Relaxed surfaces of Sc5Bi4Te (I4/m)

Miller indices refer to the conventional cell with roughly a = 9.5 Å, c = 6.0 Å. A slab's termination, or an adsorbate's site, needn't be the most stable one. Unless it was free, the lattice is the bulk crystal's, which may come from another functional.

A (310) slab with Bi4Sc3Te5 beyond the crystal's formula (Bi32Sc38Te12), relaxed in r2SCAN+rVV10:
82
Lattice="11.9161 0 0 2.979 14.896 0 0 0 29.796" pbc="T T F"
Te 12.892 12.991 8.311
Te 6.738 13.09 8.34
Bi 11.905 5.801 10.224
Bi 8.984 2.948 10.309
Bi 3.024 2.957 10.326
Bi 5.947 5.976 10.335
Te 2.778 8.884 10.311
Te 8.975 8.876 10.343
Bi 5.596 11.318 10.343
Bi 0.202 0.01 10.393
Bi 6.15 0.094 10.356
Bi 11.449 11.629 10.385
Sc 2.636 11.915 10.45
Sc 8.476 12.01 10.387
Sc 6.134 14.876 10.516
Sc 12.102 14.854 10.475
Sc 11.958 2.9 10.644
Sc 3.026 5.908 10.623
Sc 8.862 5.913 10.63
Sc 5.996 3.023 10.655
Sc 11.857 8.638 10.656
Sc 11.917 5.948 13.3
Sc 2.995 8.927 13.265
Sc 8.884 8.93 13.268
Bi 5.939 8.958 13.33
Sc 5.973 11.914 13.318
Sc 8.938 14.875 13.335
Bi 8.947 0.001 13.431
Sc 3.009 2.963 13.386
Sc 8.959 2.968 13.359
Sc 5.959 6.007 13.363
Bi 2.973 11.896 13.417
Bi 8.943 11.908 13.375
Sc 11.943 11.949 13.36
Sc 2.987 14.854 13.371
Te 5.978 2.98 13.522
Te 11.937 2.966 13.497
Bi 2.978 5.936 13.513
Bi 8.941 5.937 13.52
Bi 11.9 8.934 13.519
Bi 5.967 14.889 13.461
Bi 5.949 0.007 16.335
Bi 11.932 5.962 16.277
Bi 2.975 8.959 16.276
Bi 8.939 8.96 16.283
Te 5.939 11.916 16.274
Te 11.895 11.93 16.299
Sc 8.929 0.042 16.425
Bi 11.906 -0.001 16.365
Sc 11.889 2.947 16.436
Bi 2.974 2.988 16.421
Bi 8.943 3 16.379
Sc 5.957 8.889 16.433
Sc 2.957 11.928 16.437
Sc 8.907 11.933 16.41
Sc 2.978 0.021 16.461
Sc 5.943 2.982 16.478
Bi 5.977 5.938 16.466
Sc 3.032 5.966 16.528
Sc 8.921 5.969 16.531
Sc 11.915 8.948 16.496
Sc 11.975 6.258 19.14
Sc 5.921 11.873 19.141
Sc 3.055 8.983 19.166
Sc 8.89 8.988 19.173
Sc 11.874 11.996 19.152
Sc 5.782 0.02 19.28
Sc 11.73 0.042 19.321
Sc 9.28 2.981 19.346
Sc 3.44 2.886 19.409
Bi 12.384 3.267 19.411
Bi 5.766 14.802 19.44
Bi 11.714 14.886 19.403
Bi 6.32 3.578 19.453
Te 2.942 6.02 19.453
Te 9.138 6.012 19.485
Bi 5.969 8.92 19.461
Bi 2.932 11.948 19.487
Bi 8.892 11.939 19.47
Bi 11.927 9.095 19.572
Te 5.178 1.806 21.456
Te 10.94 1.905 21.485

A (310) slab with Sc2Te2 beyond the crystal's formula (Bi32Sc42Te10), relaxed in r2SCAN+rVV10:
84
Lattice="5.9581 0 0 0 29.792 0 0 0 29.796" pbc="T T F"
Te 2.979 29.338 7.391
Sc 0 28.783 7.926
Bi 0 6.042 10.209
Bi 0 11.907 10.198
Bi 2.979 14.903 10.219
Bi 0 17.847 10.22
Bi 2.979 20.83 10.182
Bi 2.979 26.693 10.193
Bi 2.979 3.017 10.251
Te 2.979 8.957 10.343
Te 0 23.774 10.317
Sc 2.979 29.769 10.262
Bi 0 0.104 10.496
Sc 0 14.887 10.626
Sc 2.979 17.856 10.635
Sc 0 20.771 10.621
Sc 0 26.761 10.575
Sc 0 3.134 10.665
Sc 2.979 5.945 10.655
Sc 0 8.988 10.689
Sc 2.979 11.969 10.654
Sc 2.979 23.773 10.671
Bi 2.979 0.002 13.318
Sc 2.979 2.977 13.315
Sc 0 5.994 13.301
Sc 2.979 8.96 13.345
Sc 0 11.931 13.284
Sc 2.979 14.883 13.29
Sc 0 17.86 13.279
Sc 2.979 20.846 13.264
Sc 0 23.826 13.322
Sc 2.979 26.812 13.268
Te 0 2.994 13.519
Bi 2.979 5.966 13.51
Bi 0 8.959 13.541
Bi 2.979 11.923 13.525
Bi 0 14.901 13.509
Te 2.979 17.867 13.492
Bi 0 20.836 13.481
Bi 2.979 23.817 13.521
Bi 0 26.804 13.481
Sc 0 29.766 13.481
Sc 2.979 0.026 16.315
Bi 2.979 2.988 16.315
Bi 0 5.975 16.275
Bi 2.979 8.956 16.315
Te 0 11.925 16.304
Bi 2.979 14.891 16.287
Bi 0 17.869 16.271
Bi 2.979 20.833 16.255
Bi 0 23.826 16.286
Te 2.979 26.798 16.277
Bi 0 -0.002 16.478
Sc 0 2.98 16.528
Sc 2.979 5.966 16.474
Sc 0 8.946 16.532
Sc 2.979 11.932 16.517
Sc 0 14.909 16.506
Sc 2.979 17.861 16.512
Sc 0 20.832 16.451
Sc 2.979 23.798 16.495
Sc 0 26.815 16.481
Sc 0 6.019 19.125
Sc 0 17.823 19.142
Sc 2.979 20.804 19.107
Sc 0 23.847 19.141
Sc 2.979 26.658 19.131
Sc 2.979 3.031 19.221
Sc 2.979 9.021 19.175
Sc 0 11.936 19.161
Sc 2.979 14.905 19.17
Bi 2.979 29.688 19.3
Sc 0 0.023 19.534
Te 2.979 6.018 19.479
Te 0 20.835 19.453
Bi 0 26.775 19.545
Bi 0 3.099 19.603
Bi 0 8.962 19.614
Bi 2.979 11.945 19.576
Bi 0 14.889 19.577
Bi 2.979 17.885 19.598
Bi 2.979 23.75 19.587
Sc 2.979 1.009 21.87
Te 0 0.454 22.405
